Relaxed structures from a DFT study of an adatom of Mo on free-standing monolayer phosphorene

They can include metastable forms and reference structures, such as a clean host or a free molecule. Learned potentials proposed many of the starting structures, and made any amorphous part.

A slab (MoP144, charge +2, net moment 2 μB), relaxed in r2SCAN+rVV10:
145
Lattice="19.7268 0 0 0 27.5215 0 0 0 18" pbc="T T F"
P 19.646 27.182 7.049
P 16.207 27.007 7.11
P 14.599 25.461 7.153
P 18.035 25.657 7.157
P 13.037 27.039 7.331
P 11.384 25.59 7.411
P 6.545 22.516 7.545
P 9.837 22.481 7.527
P 13.116 22.5 7.545
P 19.719 22.542 7.52
P 8.136 25.635 7.49
P 1.609 25.79 7.497
P 9.78 27.092 7.46
P 8.239 2.74 7.616
P 11.544 2.731 7.56
P 9.896 4.2 7.644
P 6.589 13.342 7.649
P 9.884 13.344 7.648
P 1.635 16.476 7.644
P 4.922 16.477 7.64
P 8.216 16.486 7.642
P 11.514 16.493 7.647
P 18.077 16.483 7.649
P 3.277 17.944 7.633
P 6.564 17.944 7.632
P 9.861 17.949 7.643
P 19.721 17.949 7.636
P 13.16 17.96 7.647
P 16.438 17.957 7.649
P 8.18 21.032 7.576
P 11.486 21.013 7.584
P 1.631 21.075 7.576
P 4.885 21.073 7.582
P 14.815 21.102 7.625
P 18.065 21.089 7.583
P 3.255 22.561 7.555
P 16.449 22.58 7.568
P 4.856 25.735 7.566
P 6.54 27.148 7.564
P 14.821 2.624 7.695
P 4.954 2.705 7.734
P 6.581 4.19 7.693
P 13.228 4.167 7.679
P 14.843 7.237 7.713
P 4.956 7.275 7.7
P 8.251 7.274 7.682
P 11.551 7.259 7.689
P 0.01 8.703 7.731
P 3.304 8.737 7.693
P 6.605 8.739 7.671
P 9.906 8.728 7.668
P 13.202 8.717 7.682
P 16.487 8.701 7.719
P 1.652 11.867 7.673
P 4.944 11.876 7.658
P 8.238 11.88 7.651
P 11.529 11.877 7.654
P 14.814 11.871 7.667
P 18.096 11.865 7.682
P 0.008 13.337 7.663
P 3.294 13.339 7.655
P 13.173 13.345 7.655
P 16.457 13.34 7.664
P 14.799 16.486 7.651
P 3.243 27.251 7.668
P 3.282 4.133 7.792
P 18.113 7.215 7.792
P 1.668 7.255 7.752
P 16.607 3.908 7.924
P 1.688 2.616 7.987
P 0.014 4.017 7.961
P 18.238 2.514 8.564
P 16.177 0.034 9.237
Mo 18.469 0.069 9.15
P 14.712 24.943 9.328
P 18.16 25.028 9.323
P 13.068 0.217 9.496
P 11.446 24.84 9.536
P 9.857 0.351 9.57
P 11.525 1.765 9.593
P 3.223 23.447 9.625
P 6.532 23.371 9.624
P 9.828 23.353 9.599
P 13.128 23.413 9.593
P 19.696 23.472 9.573
P 16.437 23.606 9.601
P 8.185 24.819 9.589
P 1.593 24.947 9.588
P 4.907 24.861 9.635
P 6.64 0.371 9.68
P 14.75 1.625 9.677
P 8.264 1.844 9.68
P 8.249 11.048 9.742
P 11.536 11.044 9.744
P 0.004 14.185 9.746
P 3.291 14.184 9.74
P 6.581 14.186 9.734
P 9.873 14.191 9.733
P 13.16 14.186 9.741
P 16.446 14.187 9.747
P 1.646 15.654 9.737
P 4.934 15.65 9.733
P 8.224 15.652 9.732
P 11.517 15.657 9.736
P 14.802 15.657 9.741
P 18.088 15.657 9.74
P 3.267 18.804 9.712
P 6.548 18.803 9.713
P 9.846 18.795 9.727
P 13.154 18.811 9.729
P 16.441 18.815 9.729
P 19.715 18.813 9.713
P 1.629 20.281 9.684
P 4.906 20.275 9.687
P 8.198 20.262 9.689
P 11.493 20.264 9.699
P 14.797 20.289 9.722
P 18.079 20.291 9.688
P 5.016 1.827 9.808
P 13.184 4.944 9.785
P 6.617 4.998 9.791
P 9.902 4.97 9.757
P 11.55 6.43 9.779
P 14.823 6.42 9.808
P 4.984 6.478 9.801
P 8.269 6.452 9.776
P 0.021 9.588 9.797
P 3.312 9.591 9.772
P 6.602 9.589 9.755
P 9.892 9.581 9.751
P 13.18 9.576 9.763
P 16.458 9.581 9.788
P 1.665 11.057 9.77
P 4.958 11.056 9.752
P 14.815 11.052 9.761
P 18.099 11.053 9.779
P 3.358 0.37 9.852
P 3.339 5.018 9.861
P 16.456 4.95 9.933
P 18.098 6.437 9.909
P 1.706 6.503 9.867
P 0.072 5.029 9.974
P 1.888 1.971 10.114
P 18.136 2.061 10.719
P 0.185 0.876 10.951

A slab (MoP144, charge +2, net moment 2 μB), relaxed in r2SCAN+rVV10:
145
Lattice="19.7268 0 0 0 27.5215 0 0 0 18" pbc="T T F"
P 1.654 25.663 7.223
P 18.073 25.663 7.223
P 0 27.128 7.184
P 4.954 25.625 7.437
P 14.773 25.625 7.438
P 3.321 27.118 7.373
P 16.406 27.118 7.373
P 0 22.413 7.458
P 8.229 25.624 7.518
P 11.498 25.624 7.518
P 6.596 27.103 7.472
P 9.863 27.098 7.507
P 13.131 27.103 7.472
P 1.632 2.708 7.584
P 4.922 2.713 7.591
P 8.217 2.73 7.581
P 11.51 2.73 7.581
P 14.805 2.713 7.591
P 18.095 2.708 7.584
P 0 4.183 7.638
P 9.863 4.197 7.641
P 1.677 21 7.641
P 18.05 21 7.641
P 6.573 22.525 7.649
P 9.863 22.507 7.642
P 13.154 22.525 7.649
P 3.276 4.177 7.653
P 6.562 4.185 7.65
P 13.165 4.185 7.65
P 16.451 4.177 7.653
P 8.211 21.048 7.703
P 11.516 21.048 7.704
P 4.911 21.083 7.722
P 14.816 21.083 7.723
P 3.257 22.539 7.653
P 16.47 22.539 7.654
P 1.644 7.299 7.757
P 4.927 7.299 7.753
P 8.216 7.3 7.753
P 11.511 7.3 7.753
P 14.8 7.299 7.753
P 18.083 7.299 7.757
P 0 8.766 7.785
P 3.285 8.768 7.786
P 6.572 8.764 7.786
P 9.863 8.76 7.786
P 13.155 8.764 7.786
P 16.441 8.769 7.786
P 1.644 11.884 7.823
P 4.932 11.886 7.826
P 8.22 11.889 7.828
P 11.507 11.889 7.828
P 14.795 11.886 7.826
P 18.082 11.884 7.823
P 0 13.352 7.828
P 3.288 13.353 7.83
P 6.575 13.353 7.833
P 9.863 13.352 7.833
P 13.151 13.353 7.833
P 16.439 13.353 7.83
P 1.648 16.464 7.8
P 4.936 16.469 7.811
P 8.218 16.487 7.817
P 11.509 16.487 7.817
P 14.791 16.469 7.811
P 18.078 16.464 7.8
P 0 17.928 7.78
P 3.292 17.934 7.786
P 6.569 17.946 7.793
P 9.863 17.948 7.797
P 13.158 17.946 7.793
P 16.435 17.934 7.786
P 0 0.201 9.38
P 1.515 24.938 9.354
P 18.213 24.938 9.355
P 3.277 0.295 9.507
P 16.45 0.295 9.507
P 0 23.335 9.522
P 6.58 0.355 9.585
P 9.863 0.379 9.61
P 13.147 0.355 9.585
P 1.617 1.728 9.618
P 18.11 1.728 9.618
P 4.905 1.783 9.642
P 8.212 1.834 9.643
P 11.515 1.834 9.643
P 14.822 1.783 9.642
P 4.928 24.931 9.575
P 8.219 24.88 9.642
P 11.508 24.88 9.642
P 14.799 24.931 9.575
P 6.551 23.436 9.7
P 9.863 23.41 9.703
P 13.176 23.436 9.7
P 3.229 23.531 9.705
P 16.498 23.531 9.705
P 0 4.934 9.758
P 3.281 4.933 9.77
P 6.569 4.939 9.768
P 9.863 4.943 9.763
P 13.158 4.939 9.768
P 16.446 4.933 9.77
P 1.64 6.407 9.821
P 4.924 6.406 9.818
P 8.216 6.405 9.817
P 11.511 6.405 9.817
P 14.803 6.406 9.818
P 18.086 6.407 9.821
P 0 18.808 9.846
P 1.636 20.283 9.774
P 4.919 20.297 9.829
P 8.214 20.294 9.822
P 11.513 20.294 9.822
P 14.808 20.297 9.83
P 18.091 20.283 9.774
P 0 9.565 9.887
P 3.286 9.565 9.889
P 6.573 9.565 9.889
P 9.863 9.564 9.889
P 13.154 9.565 9.889
P 16.441 9.565 9.889
P 1.643 11.037 9.906
P 4.93 11.035 9.908
P 8.219 11.03 9.908
P 11.508 11.03 9.908
P 14.796 11.035 9.908
P 18.084 11.037 9.906
P 0 14.188 9.914
P 3.287 14.188 9.917
P 6.576 14.192 9.92
P 9.863 14.199 9.919
P 13.151 14.192 9.921
P 16.44 14.188 9.917
P 1.643 15.66 9.901
P 4.93 15.66 9.909
P 8.217 15.663 9.913
P 11.509 15.663 9.913
P 14.796 15.66 9.91
P 18.084 15.66 9.901
P 3.281 18.818 9.854
P 6.566 18.829 9.863
P 9.863 18.829 9.867
P 13.16 18.829 9.864
P 16.446 18.818 9.854
Mo 0 25.945 10.816

A slab (MoP144, charge +2), relaxed in r2SCAN+rVV10:
145
Lattice="19.7268 0 0 0 27.5215 0 0 0 18" pbc="T T F"
P 16.323 27.101 7.165
P 14.724 25.578 7.288
P 13.09 27.07 7.326
P 8.215 16.468 7.449
P 11.506 16.468 7.444
P 14.798 16.469 7.449
P 9.861 17.934 7.444
P 13.152 17.937 7.445
P 4.918 21.042 7.443
P 8.205 21.043 7.432
P 11.504 21.038 7.433
P 6.559 22.512 7.44
P 9.854 22.503 7.422
P 13.14 22.516 7.425
P 11.438 25.608 7.373
P 9.819 27.096 7.422
P 8.222 2.747 7.539
P 11.503 2.737 7.478
P 18.09 2.748 7.507
P 9.865 4.211 7.532
P 13.156 4.193 7.537
P 16.434 4.203 7.546
P 8.228 7.29 7.531
P 11.516 7.289 7.53
P 14.8 7.276 7.546
P 0.01 8.718 7.54
P 3.277 8.727 7.539
P 6.575 8.747 7.508
P 16.452 8.731 7.524
P 9.872 8.758 7.502
P 13.164 8.752 7.512
P 1.644 11.868 7.487
P 4.93 11.872 7.478
P 8.22 11.876 7.468
P 11.511 11.875 7.468
P 14.799 11.871 7.475
P 18.086 11.868 7.483
P 0.001 13.336 7.468
P 3.285 13.337 7.467
P 6.573 13.341 7.462
P 9.865 13.343 7.456
P 13.157 13.342 7.457
P 16.444 13.338 7.463
P 1.639 16.47 7.46
P 4.924 16.472 7.457
P 18.082 16.472 7.455
P 3.279 17.939 7.455
P 6.57 17.934 7.452
P 16.439 17.941 7.455
P 19.724 17.941 7.461
P 1.631 21.082 7.47
P 14.803 21.07 7.455
P 18.083 21.087 7.467
P 3.291 22.534 7.474
P 16.439 22.549 7.491
P 19.722 22.564 7.484
P 8.177 25.631 7.459
P 18.085 25.753 7.462
P 14.793 2.721 7.561
P 6.568 4.202 7.582
P 1.647 7.248 7.596
P 4.932 7.274 7.553
P 18.091 7.259 7.579
P 1.706 25.728 7.596
P 4.88 25.738 7.608
P 6.575 27.129 7.571
P 4.974 2.682 7.672
P 0.065 4.123 7.691
P 3.262 4.059 7.738
P 0.001 27.174 7.747
P 3.29 27.238 7.77
P 1.625 2.589 7.96
P 16.343 0.387 9.246
P 13.084 0.314 9.447
P 14.745 24.881 9.436
P 9.881 0.38 9.527
P 11.514 1.822 9.533
P 17.904 1.84 9.522
P 6.575 14.18 9.548
P 9.866 14.179 9.542
P 13.152 14.179 9.543
P 16.438 14.178 9.548
P 4.929 15.644 9.549
P 8.221 15.644 9.542
P 11.509 15.647 9.538
P 14.795 15.646 9.542
P 18.081 15.646 9.546
P 3.28 18.77 9.548
P 6.573 18.76 9.545
P 9.859 18.764 9.535
P 13.147 18.76 9.535
P 16.435 18.768 9.545
P 4.929 20.228 9.535
P 8.214 20.228 9.528
P 11.505 20.231 9.53
P 14.788 20.232 9.543
P 18.078 20.236 9.547
P 6.578 23.311 9.544
P 9.86 23.324 9.515
P 13.133 23.381 9.504
P 8.213 24.779 9.542
P 11.473 24.82 9.482
P 18.038 24.781 9.499
P 14.694 1.766 9.625
P 8.296 1.873 9.617
P 9.876 5.021 9.632
P 13.144 5.002 9.633
P 8.241 6.498 9.634
P 11.516 6.489 9.631
P 14.792 6.466 9.644
P 0.002 9.602 9.612
P 3.292 9.604 9.611
P 6.581 9.603 9.589
P 9.869 9.606 9.585
P 13.154 9.606 9.592
P 16.441 9.6 9.6
P 1.645 11.066 9.59
P 4.937 11.068 9.58
P 8.223 11.07 9.568
P 11.511 11.075 9.57
P 14.8 11.07 9.576
P 18.085 11.066 9.585
P 3.286 14.178 9.552
P 19.724 14.178 9.553
P 1.641 15.644 9.552
P 19.721 18.767 9.553
P 1.635 20.236 9.553
P 3.288 23.302 9.582
P 0.006 23.362 9.596
P 16.342 23.371 9.595
P 1.677 24.816 9.639
P 4.934 24.768 9.643
P 6.701 0.388 9.672
P 6.596 5.039 9.672
P 16.439 4.999 9.651
P 1.647 6.474 9.714
P 4.954 6.51 9.663
P 18.069 6.482 9.691
P 5.132 1.89 9.761
P 3.322 5.042 9.772
P 19.711 5.016 9.753
Mo 18.676 27.125 9.833
P 3.456 0.496 9.906
P 1.939 2.065 10.155
P 0.726 0.394 10.835

A slab (MoP144, charge +2, net moment 4 μB), relaxed in r2SCAN+rVV10:
145
Lattice="19.7268 0 0 0 27.5215 0 0 0 18" pbc="T T F"
P 1.675 25.682 7.225
P 18.052 25.681 7.227
P 4.953 25.648 7.342
P 14.775 25.648 7.343
P 0 27.122 7.251
P 3.327 27.15 7.324
P 16.401 27.149 7.323
P 0 22.406 7.426
P 3.283 22.489 7.449
P 6.578 22.501 7.443
P 9.864 22.503 7.441
P 13.15 22.502 7.443
P 16.444 22.488 7.449
P 8.229 25.64 7.38
P 11.499 25.64 7.38
P 6.595 27.124 7.374
P 9.864 27.121 7.387
P 13.133 27.123 7.374
P 1.638 2.74 7.487
P 4.933 2.732 7.47
P 8.219 2.73 7.461
P 11.509 2.73 7.461
P 14.794 2.732 7.47
P 18.091 2.74 7.487
P 0.001 4.208 7.528
P 3.286 4.198 7.529
P 6.576 4.204 7.507
P 9.864 4.202 7.501
P 13.151 4.204 7.507
P 16.442 4.197 7.529
P 1.659 20.996 7.499
P 4.935 21.027 7.498
P 8.221 21.027 7.484
P 11.506 21.028 7.484
P 14.792 21.026 7.498
P 18.069 20.995 7.499
P 1.646 7.302 7.596
P 4.931 7.297 7.585
P 8.22 7.296 7.576
P 11.508 7.296 7.576
P 14.797 7.297 7.584
P 18.081 7.302 7.595
P 0 8.765 7.598
P 3.29 8.768 7.596
P 6.576 8.766 7.591
P 9.864 8.767 7.589
P 13.151 8.766 7.591
P 16.438 8.768 7.596
P 1.646 11.885 7.601
P 4.936 11.882 7.602
P 8.221 11.881 7.602
P 11.506 11.881 7.602
P 14.792 11.882 7.602
P 18.081 11.885 7.601
P 0 13.348 7.607
P 3.292 13.35 7.606
P 6.579 13.352 7.603
P 9.864 13.353 7.602
P 13.149 13.352 7.603
P 16.436 13.35 7.606
P 1.646 16.467 7.586
P 4.935 16.463 7.588
P 8.22 16.466 7.584
P 11.507 16.466 7.584
P 14.793 16.463 7.588
P 18.081 16.467 7.586
P 0 17.926 7.601
P 3.291 17.93 7.592
P 6.575 17.936 7.573
P 9.864 17.937 7.567
P 13.152 17.936 7.573
P 16.436 17.93 7.592
P 1.669 24.843 9.302
P 18.058 24.844 9.304
P 0.001 0.401 9.358
P 3.309 0.355 9.452
P 6.586 0.375 9.488
P 9.864 0.385 9.495
P 13.142 0.375 9.488
P 16.419 0.355 9.451
P 4.939 1.84 9.534
P 14.789 1.84 9.534
P 8.221 1.855 9.531
P 11.507 1.855 9.531
P 0.001 23.413 9.535
P 3.316 23.395 9.525
P 6.581 23.381 9.511
P 9.864 23.369 9.514
P 13.147 23.381 9.511
P 16.411 23.394 9.525
P 8.227 24.846 9.485
P 11.5 24.846 9.485
P 4.956 24.869 9.455
P 14.772 24.869 9.456
P 1.67 1.827 9.561
P 18.058 1.827 9.561
P 0.001 4.985 9.635
P 3.29 4.978 9.636
P 6.579 4.968 9.621
P 9.864 4.965 9.616
P 13.149 4.967 9.621
P 16.437 4.978 9.637
P 6.582 18.796 9.65
P 9.864 18.798 9.643
P 13.145 18.796 9.65
P 1.647 20.241 9.615
P 18.081 20.241 9.615
P 4.936 20.266 9.615
P 8.222 20.272 9.602
P 11.506 20.272 9.602
P 14.791 20.265 9.615
P 1.648 6.449 9.673
P 4.939 6.443 9.663
P 8.223 6.44 9.654
P 11.505 6.44 9.654
P 14.789 6.443 9.663
P 18.08 6.449 9.673
P 0 9.589 9.689
P 3.291 9.586 9.689
P 6.578 9.579 9.686
P 9.864 9.578 9.685
P 13.15 9.579 9.686
P 16.437 9.586 9.689
P 1.646 11.055 9.688
P 4.937 11.054 9.691
P 8.221 11.051 9.691
P 11.506 11.051 9.691
P 14.791 11.054 9.691
P 18.081 11.055 9.688
P 0 14.182 9.694
P 3.292 14.18 9.693
P 6.581 14.181 9.692
P 9.864 14.185 9.69
P 13.147 14.181 9.692
P 16.435 14.18 9.693
P 1.646 15.645 9.681
P 18.081 15.645 9.681
P 4.936 15.651 9.685
P 8.221 15.658 9.682
P 11.507 15.658 9.682
P 14.792 15.651 9.685
P 0 18.783 9.681
P 3.299 18.786 9.671
P 16.428 18.785 9.671
Mo 0.002 25.895 10.775

A slab (MoP144), relaxed in r2SCAN+rVV10:
145
Lattice="19.7268 0 0 0 27.5215 0 0 0 18" pbc="T T F"
P 16.324 27.108 7.147
P 14.731 25.587 7.297
P 13.092 27.07 7.33
P 11.497 2.732 7.435
P 18.08 2.725 7.4
P 11.447 25.6 7.387
P 9.818 27.081 7.41
P 8.217 2.74 7.488
P 14.79 2.723 7.521
P 6.564 4.202 7.521
P 9.859 4.209 7.476
P 13.151 4.189 7.482
P 16.429 4.202 7.476
P 4.928 7.29 7.516
P 8.222 7.309 7.495
P 11.512 7.31 7.495
P 14.795 7.293 7.505
P 18.09 7.268 7.538
P 0.008 8.734 7.533
P 3.272 8.745 7.531
P 16.451 8.747 7.515
P 6.569 8.77 7.5
P 9.867 8.78 7.494
P 13.161 8.773 7.501
P 1.643 11.876 7.518
P 4.928 11.88 7.512
P 8.218 11.886 7.504
P 11.51 11.885 7.503
P 14.799 11.881 7.506
P 18.086 11.876 7.513
P 0.001 13.346 7.519
P 3.283 13.349 7.518
P 16.445 13.348 7.514
P 6.571 13.353 7.51
P 9.864 13.355 7.506
P 13.156 13.352 7.507
P 1.64 16.471 7.518
P 4.925 16.469 7.515
P 8.218 16.463 7.507
P 11.509 16.465 7.504
P 14.799 16.468 7.507
P 18.084 16.472 7.513
P -0.001 17.943 7.524
P 3.282 17.942 7.519
P 6.573 17.934 7.512
P 9.863 17.933 7.504
P 13.153 17.935 7.504
P 16.44 17.941 7.515
P 4.921 21.031 7.503
P 8.205 21.03 7.489
P 11.508 21.033 7.483
P 1.638 21.073 7.524
P 14.804 21.063 7.494
P 18.089 21.079 7.509
P 3.296 22.528 7.531
P 6.562 22.505 7.491
P 9.854 22.494 7.467
P 13.143 22.512 7.464
P 16.443 22.541 7.52
P 0.001 22.557 7.521
P 8.18 25.608 7.465
P 18.084 25.771 7.462
P 6.576 27.11 7.549
P 4.969 2.679 7.603
P 0.057 4.12 7.615
P 1.644 7.257 7.554
P 1.695 25.689 7.581
P 4.886 25.706 7.605
P 3.253 4.058 7.672
P 0.015 27.164 7.736
P 3.28 27.202 7.717
P 1.618 2.583 7.894
P 16.374 0.425 9.215
P 13.088 0.338 9.44
P 17.931 1.879 9.444
P 14.762 24.895 9.447
P 9.875 0.393 9.499
P 11.507 1.84 9.494
P 9.867 23.332 9.548
P 13.146 23.4 9.53
P 11.478 24.832 9.499
P 18.056 24.81 9.509
P 6.69 0.398 9.633
P 14.708 1.788 9.592
P 8.287 1.888 9.569
P 6.59 5.029 9.608
P 9.87 5.015 9.573
P 13.141 4.999 9.573
P 16.433 4.979 9.589
P 4.946 6.5 9.613
P 8.234 6.493 9.586
P 11.511 6.482 9.582
P 14.795 6.455 9.587
P 18.063 6.465 9.637
P 0 9.581 9.616
P 3.288 9.585 9.614
P 6.577 9.589 9.591
P 9.866 9.593 9.587
P 13.153 9.59 9.591
P 16.44 9.581 9.601
P 1.643 11.052 9.608
P 4.931 11.056 9.601
P 8.22 11.06 9.591
P 11.51 11.062 9.592
P 14.8 11.055 9.594
P 18.084 11.05 9.602
P -0.002 14.174 9.608
P 3.286 14.173 9.607
P 6.575 14.174 9.6
P 9.865 14.174 9.596
P 13.153 14.174 9.597
P 16.44 14.174 9.603
P 1.642 15.643 9.606
P 4.929 15.644 9.604
P 8.22 15.643 9.597
P 11.509 15.644 9.595
P 14.797 15.644 9.596
P 18.082 15.644 9.601
P 3.283 18.766 9.609
P 6.576 18.753 9.602
P 9.865 18.762 9.591
P 13.153 18.766 9.59
P 16.437 18.775 9.599
P 19.721 18.771 9.611
P 1.639 20.239 9.609
P 4.935 20.227 9.597
P 8.217 20.228 9.587
P 11.508 20.234 9.581
P 14.791 20.242 9.585
P 18.08 20.244 9.595
P 3.296 23.308 9.63
P 6.581 23.322 9.584
P 0.008 23.369 9.62
P 16.361 23.386 9.606
P 1.677 24.824 9.638
P 8.22 24.792 9.557
P 5.109 1.893 9.692
P 3.317 5.022 9.704
P 19.7 4.987 9.684
P 1.637 6.452 9.656
P 4.938 24.787 9.655
P 3.438 0.491 9.846
Mo 18.672 27.114 9.819
P 1.926 2.067 10.093
P 0.688 0.437 10.853

A slab (MoP144, charge +1, net moment 1 μB), relaxed in r2SCAN+rVV10:
145
Lattice="19.7268 0 0 0 27.5215 0 0 0 18" pbc="T T F"
P 16.345 27.093 7.217
P 14.731 25.586 7.316
P 13.096 27.078 7.34
P 11.453 25.604 7.382
P 18.091 25.714 7.418
P 9.822 27.088 7.409
P 8.216 2.744 7.506
P 11.496 2.739 7.453
P 14.792 2.732 7.534
P 18.087 2.75 7.475
P 9.857 4.217 7.502
P 13.15 4.198 7.508
P 16.428 4.217 7.528
P 8.222 7.305 7.543
P 11.513 7.307 7.539
P 6.57 8.766 7.546
P 9.867 8.776 7.536
P 13.16 8.773 7.544
P 4.93 11.874 7.543
P 8.219 11.879 7.532
P 11.509 11.879 7.532
P 14.798 11.876 7.537
P 18.086 11.872 7.546
P 0.002 13.34 7.54
P 3.286 13.343 7.538
P 6.572 13.346 7.528
P 9.864 13.349 7.523
P 13.155 13.347 7.526
P 16.444 13.342 7.534
P 1.642 16.464 7.517
P 4.927 16.464 7.513
P 8.218 16.461 7.505
P 11.508 16.463 7.504
P 14.797 16.464 7.508
P 18.083 16.466 7.513
P 0 17.933 7.522
P 3.283 17.935 7.514
P 6.573 17.932 7.503
P 9.863 17.933 7.497
P 13.153 17.933 7.503
P 16.44 17.933 7.516
P 4.925 21.032 7.482
P 8.207 21.034 7.47
P 11.507 21.034 7.47
P 1.642 21.055 7.504
P 14.799 21.055 7.489
P 18.086 21.062 7.501
P 0.003 22.529 7.503
P 3.293 22.52 7.506
P 6.563 22.51 7.473
P 9.855 22.5 7.452
P 13.144 22.513 7.459
P 16.441 22.523 7.506
P 8.182 25.615 7.453
P 6.575 27.119 7.539
P 4.969 2.691 7.626
P 6.567 4.211 7.554
P 1.646 7.265 7.613
P 4.928 7.288 7.572
P 14.797 7.296 7.557
P 18.09 7.276 7.597
P 0.009 8.74 7.582
P 3.276 8.747 7.58
P 16.45 8.751 7.562
P 1.645 11.871 7.551
P 1.695 25.698 7.595
P 4.89 25.706 7.591
P 0.015 27.155 7.628
P 0.061 4.144 7.674
P 3.259 4.077 7.709
P 3.287 27.212 7.717
P 1.62 2.605 7.917
P 16.343 0.431 9.291
P 13.075 0.335 9.453
P 9.874 0.383 9.507
P 11.497 1.841 9.512
P 17.909 1.888 9.502
P 9.863 23.332 9.537
P 13.134 23.385 9.533
P 8.218 24.796 9.546
P 11.476 24.83 9.495
P 18.054 24.753 9.469
P 14.751 24.884 9.459
P 6.69 0.387 9.634
P 14.679 1.8 9.607
P 8.286 1.878 9.584
P 6.595 5.021 9.649
P 9.871 5.005 9.607
P 13.141 4.995 9.609
P 16.432 4.993 9.637
P 8.238 6.487 9.634
P 11.51 6.476 9.626
P 14.786 6.46 9.642
P 6.579 9.595 9.634
P 9.867 9.597 9.627
P 13.151 9.597 9.633
P 16.439 9.593 9.645
P 1.645 11.063 9.647
P 4.936 11.066 9.638
P 8.222 11.066 9.625
P 11.509 11.069 9.626
P 14.797 11.064 9.63
P 18.083 11.062 9.641
P 0 14.181 9.623
P 3.289 14.181 9.621
P 6.577 14.182 9.613
P 9.864 14.182 9.609
P 13.151 14.181 9.611
P 16.438 14.181 9.618
P 1.644 15.649 9.611
P 14.795 15.65 9.602
P 18.082 15.649 9.606
P 4.932 15.652 9.608
P 8.221 15.653 9.6
P 11.508 15.652 9.599
P 3.288 18.764 9.602
P 6.578 18.76 9.591
P 9.862 18.767 9.583
P 13.147 18.766 9.588
P 16.435 18.767 9.6
P 19.724 18.765 9.608
P 1.641 20.231 9.596
P 4.935 20.231 9.58
P 8.217 20.235 9.571
P 11.505 20.239 9.57
P 14.791 20.235 9.582
P 18.08 20.232 9.591
P 0.015 23.341 9.61
P 3.304 23.299 9.608
P 6.583 23.32 9.57
P 16.352 23.373 9.603
P 1.681 24.802 9.645
P 4.939 24.784 9.641
P 5.115 1.89 9.712
P 19.706 5.006 9.74
P 1.645 6.466 9.717
P 4.955 6.498 9.669
P 18.062 6.478 9.695
P 0.001 9.594 9.661
P 3.292 9.596 9.66
Mo 18.689 27.119 9.748
P 3.319 5.028 9.751
P 3.452 0.481 9.85
P 1.938 2.056 10.105
P 0.713 0.393 10.783

A slab (MoP144, charge +1, net moment 1 μB), relaxed in r2SCAN+rVV10:
145
Lattice="19.7268 0 0 0 27.5215 0 0 0 18" pbc="T T F"
P 1.657 25.669 7.225
P 18.069 25.669 7.227
P 0 27.13 7.189
P 0 22.431 7.442
P 3.326 27.121 7.388
P 16.401 27.121 7.387
P 4.96 25.629 7.45
P 8.232 25.626 7.541
P 11.495 25.626 7.541
P 14.768 25.629 7.451
P 6.601 27.109 7.498
P 9.863 27.105 7.539
P 13.126 27.109 7.499
P 1.633 2.695 7.592
P 4.924 2.697 7.603
P 8.218 2.71 7.595
P 11.508 2.71 7.595
P 14.803 2.697 7.603
P 18.094 2.695 7.592
P 0 4.167 7.629
P 3.278 4.161 7.643
P 6.565 4.17 7.639
P 9.863 4.183 7.629
P 13.162 4.17 7.639
P 16.449 4.161 7.643
P 1.677 21.017 7.603
P 18.05 21.016 7.604
P 6.575 22.541 7.631
P 9.864 22.526 7.626
P 13.153 22.541 7.633
P 3.258 22.552 7.634
P 16.47 22.552 7.637
P 1.644 7.283 7.699
P 4.929 7.281 7.694
P 8.217 7.28 7.691
P 11.51 7.28 7.691
P 14.798 7.281 7.694
P 18.082 7.283 7.699
P 0 8.749 7.705
P 9.863 8.749 7.702
P 3.287 8.752 7.705
P 6.573 8.75 7.703
P 13.153 8.75 7.703
P 16.44 8.752 7.705
P 1.645 11.881 7.714
P 4.934 11.881 7.716
P 8.221 11.882 7.716
P 11.506 11.882 7.716
P 14.793 11.881 7.716
P 18.082 11.881 7.715
P 0 13.349 7.716
P 3.289 13.35 7.717
P 16.437 13.35 7.718
P 6.577 13.352 7.719
P 9.864 13.354 7.717
P 13.15 13.352 7.719
P 1.649 16.475 7.702
P 4.937 16.478 7.71
P 8.219 16.493 7.713
P 11.508 16.493 7.713
P 14.79 16.478 7.711
P 18.078 16.476 7.702
P 0 17.938 7.699
P 3.293 17.945 7.703
P 16.434 17.945 7.704
P 6.571 17.959 7.707
P 9.864 17.962 7.71
P 13.157 17.959 7.708
P 4.913 21.096 7.682
P 8.213 21.059 7.659
P 11.514 21.059 7.66
P 14.814 21.097 7.684
P 0 0.199 9.386
P 1.518 24.933 9.351
P 18.21 24.934 9.353
P 3.277 0.292 9.523
P 16.449 0.293 9.522
P 0 23.332 9.514
P 6.581 0.356 9.61
P 9.863 0.38 9.641
P 13.146 0.356 9.611
P 1.615 1.723 9.63
P 18.112 1.723 9.63
P 4.931 24.921 9.582
P 14.796 24.921 9.583
P 4.904 1.785 9.659
P 8.211 1.842 9.664
P 11.515 1.842 9.664
P 14.822 1.786 9.659
P 0 4.949 9.735
P 3.283 4.949 9.747
P 16.444 4.949 9.747
P 6.572 4.953 9.745
P 9.863 4.955 9.738
P 13.155 4.953 9.745
P 1.637 20.267 9.724
P 18.09 20.267 9.724
P 6.552 23.418 9.693
P 9.863 23.389 9.698
P 13.175 23.419 9.694
P 3.23 23.522 9.695
P 16.498 23.522 9.697
P 8.22 24.867 9.658
P 11.506 24.867 9.658
P 1.641 6.421 9.775
P 4.927 6.422 9.771
P 8.217 6.425 9.769
P 11.509 6.425 9.769
P 14.8 6.422 9.771
P 18.086 6.421 9.775
P 0 9.575 9.795
P 3.288 9.575 9.795
P 6.576 9.571 9.794
P 9.863 9.569 9.793
P 13.151 9.571 9.794
P 16.439 9.575 9.796
P 1.644 11.045 9.8
P 4.933 11.044 9.801
P 8.22 11.042 9.8
P 11.506 11.042 9.8
P 14.794 11.044 9.801
P 18.083 11.045 9.8
P 0 14.184 9.801
P 3.289 14.184 9.803
P 6.579 14.186 9.806
P 9.863 14.191 9.803
P 13.148 14.186 9.806
P 16.438 14.184 9.804
P 1.644 15.653 9.793
P 4.933 15.655 9.8
P 8.219 15.661 9.801
P 11.508 15.661 9.801
P 14.794 15.654 9.801
P 18.083 15.653 9.794
P 0 18.794 9.775
P 3.283 18.802 9.781
P 6.569 18.81 9.788
P 9.863 18.808 9.791
P 13.158 18.81 9.789
P 16.444 18.802 9.782
P 4.921 20.281 9.775
P 8.215 20.28 9.765
P 11.511 20.28 9.766
P 14.805 20.281 9.777
Mo 0.002 25.935 10.811
